Relaxed structures: Fm-3m BaS(100) on P4/nmm LaSF(001)

4 cells of BaS(100) on 5 of LaSF(001), with [01-1] along [120]; the film is strained by +0.0% and +0.0% in the plane and +0.3% along its normal. The learned potential PET-MAD placed the film on the substrate, for up to three pairs of terminations. DFT then relaxed up to 6 Å on each side of the interface, with the rest of the substrate held and the rest of the film rigid, and the same atoms of each slab alone.

The interface (24 Ba, 30 F, 30 La and 54 S atoms), relaxed in r2SCAN+rVV10:
138
Lattice="4.0386 8.0772 0 -8.0772 4.0386 0 0 0 51.2" pbc="T T F"
S -6.056 4.04 6.597
S -2.017 4.04 6.597
S -6.056 8.078 6.597
S -2.017 8.078 6.597
S 2.022 8.078 6.597
La 0.004 2.014 7.493
La -4.034 6.053 7.493
La 0.004 6.053 7.493
La -4.034 10.092 7.493
La 0.004 10.092 7.493
F -2.017 2.016 9.108
F -4.033 4.034 9.11
F 0.006 4.034 9.11
F -6.055 6.054 9.108
F -2.017 6.054 9.108
F 2.022 6.054 9.108
F -4.033 8.072 9.11
F 0.006 8.072 9.11
F -2.017 10.093 9.108
F -4.033 12.111 9.11
La -6.056 4.037 10.714
La -2.017 4.037 10.714
La -6.056 8.076 10.714
La -2.017 8.076 10.714
La 2.022 8.076 10.714
S -4.039 2.019 11.538
S 0 2.019 11.538
S -4.039 6.058 11.538
S 0 6.058 11.538
S -4.039 10.097 11.538
S -6.058 4.039 13.643
S -2.019 4.039 13.643
S 2.019 4.039 13.643
S -2.019 8.077 13.643
S 2.019 8.077 13.643
La -4.039 2.019 14.465
La 0 2.019 14.465
La -4.039 6.058 14.465
La 0 6.058 14.465
La -4.039 10.097 14.465
F 0 0 16.057
F -2.019 2.019 16.057
F -4.039 4.039 16.057
F 0 4.039 16.057
F -6.058 6.058 16.057
F -2.019 6.058 16.057
F 2.019 6.058 16.057
F -4.039 8.077 16.057
F 0 8.077 16.057
F -2.019 10.096 16.057
La -6.058 4.039 17.648
La -2.019 4.039 17.648
La 2.019 4.039 17.648
La -2.019 8.077 17.648
La 2.019 8.077 17.648
S -4.039 2.019 18.47
S 0 2.019 18.47
S -4.039 6.058 18.47
S 0 6.058 18.47
S -4.039 10.097 18.47
S -6.058 4.039 20.576
S -2.019 4.039 20.576
S 2.019 4.039 20.576
S -2.019 8.077 20.576
S 2.019 8.077 20.576
La 0.006 2.038 21.396
La -0.007 6.039 21.397
La -4.037 6.058 21.419
La -4.02 10.089 21.396
La -0.018 10.102 21.397
F 0.015 0.034 22.967
F -2.055 2.034 22.969
F -4.05 4.041 23.018
F 0 4.038 22.97
F -2.022 6.046 23.02
F 2.054 6.043 22.969
F -6.056 6.07 23.016
F -0.015 8.041 22.971
F -4.026 8.075 23.018
F -2.018 10.096 22.97
La 2.02 8.077 24.439
La -2.041 4.011 24.625
La -6.084 4.059 24.615
La -6.037 8.103 24.618
La -1.991 8.055 24.628
S -0.083 2.07 25.445
S 0.083 6.002 25.45
S -0.051 10.014 25.448
S -3.983 10.18 25.447
S -4.042 6.059 25.484
S -2.946 3.121 28.614
Ba -0.002 4.067 28.592
S -7.009 4.99 28.627
S -1.079 7.181 28.612
Ba 2.016 8.107 28.612
S -5.137 9.051 28.625
Ba -2.025 10.123 28.592
Ba -4.044 6.084 28.691
S 2.014 8.105 31.721
Ba -3.031 3.063 31.77
S -0.004 4.067 31.759
Ba -7.065 5.074 31.774
S -4.042 6.085 31.829
Ba -1.02 7.097 31.77
Ba -5.053 9.108 31.773
S -2.022 10.123 31.758
S -3.033 3.056 34.975
Ba -0.004 4.066 34.975
S -7.071 5.075 34.975
Ba -4.042 6.085 34.975
S -1.013 7.095 34.975
Ba 2.016 8.104 34.975
S -5.052 9.114 34.975
Ba -2.023 10.124 34.975
Ba -3.033 3.056 38.178
S -0.004 4.066 38.178
Ba -7.071 5.075 38.178
S -4.042 6.085 38.178
Ba -1.013 7.095 38.178
S 2.016 8.104 38.178
Ba -5.052 9.114 38.178
S -2.023 10.124 38.178
S -3.032 3.059 41.393
Ba 0 4.068 41.385
S -7.07 5.079 41.393
Ba -4.039 6.087 41.385
S -1.012 7.098 41.393
Ba 2.019 8.107 41.385
S -5.051 9.117 41.393
Ba -2.019 10.126 41.385
Ba -3.03 3.053 44.524
S -0.001 4.063 44.519
Ba -7.069 5.072 44.524
S -4.04 6.083 44.519
Ba -1.011 7.091 44.524
S 2.018 8.102 44.519
Ba -5.049 9.111 44.524
S -2.02 10.121 44.519

The strained slab of Fm-3m BaS(100) alone (24 Ba and 24 S atoms), relaxed in r2SCAN+rVV10:
48
Lattice="4.0386 8.0772 0 -8.0772 4.0386 0 0 0 30.24" pbc="T T F"
S -3.029 3.055 7.178
Ba 0.001 4.064 7.169
S -7.068 5.077 7.177
Ba -4.038 6.082 7.174
S -1.008 7.095 7.177
Ba 2.022 8.102 7.174
S -5.047 9.115 7.178
Ba -2.018 10.118 7.168
Ba -3.031 3.055 10.312
S -0.003 4.069 10.306
Ba -7.069 5.074 10.312
S -4.041 6.088 10.307
Ba -1.012 7.094 10.313
S 2.016 8.107 10.309
Ba -5.05 9.114 10.313
S -2.022 10.126 10.305
S -3.031 3.057 13.523
Ba -0.002 4.067 13.523
S -7.07 5.077 13.523
Ba -4.041 6.086 13.523
S -1.012 7.096 13.523
Ba 2.017 8.106 13.523
S -5.05 9.115 13.523
Ba -2.021 10.125 13.523
Ba -3.031 3.057 16.725
S -0.002 4.067 16.725
Ba -7.07 5.077 16.725
S -4.041 6.086 16.725
Ba -1.012 7.096 16.725
S 2.017 8.106 16.725
Ba -5.05 9.115 16.725
S -2.021 10.125 16.725
S -3.03 3.06 19.941
Ba 0.001 4.069 19.933
S -7.069 5.08 19.941
Ba -4.037 6.088 19.933
S -1.011 7.099 19.941
Ba 2.021 8.108 19.933
S -5.049 9.118 19.941
Ba -2.018 10.127 19.933
Ba -3.028 3.054 23.072
S 0 4.065 23.067
Ba -7.067 5.073 23.072
S -4.038 6.084 23.067
Ba -1.009 7.093 23.072
S 2.02 8.103 23.067
Ba -5.048 9.112 23.072
S -2.019 10.123 23.067
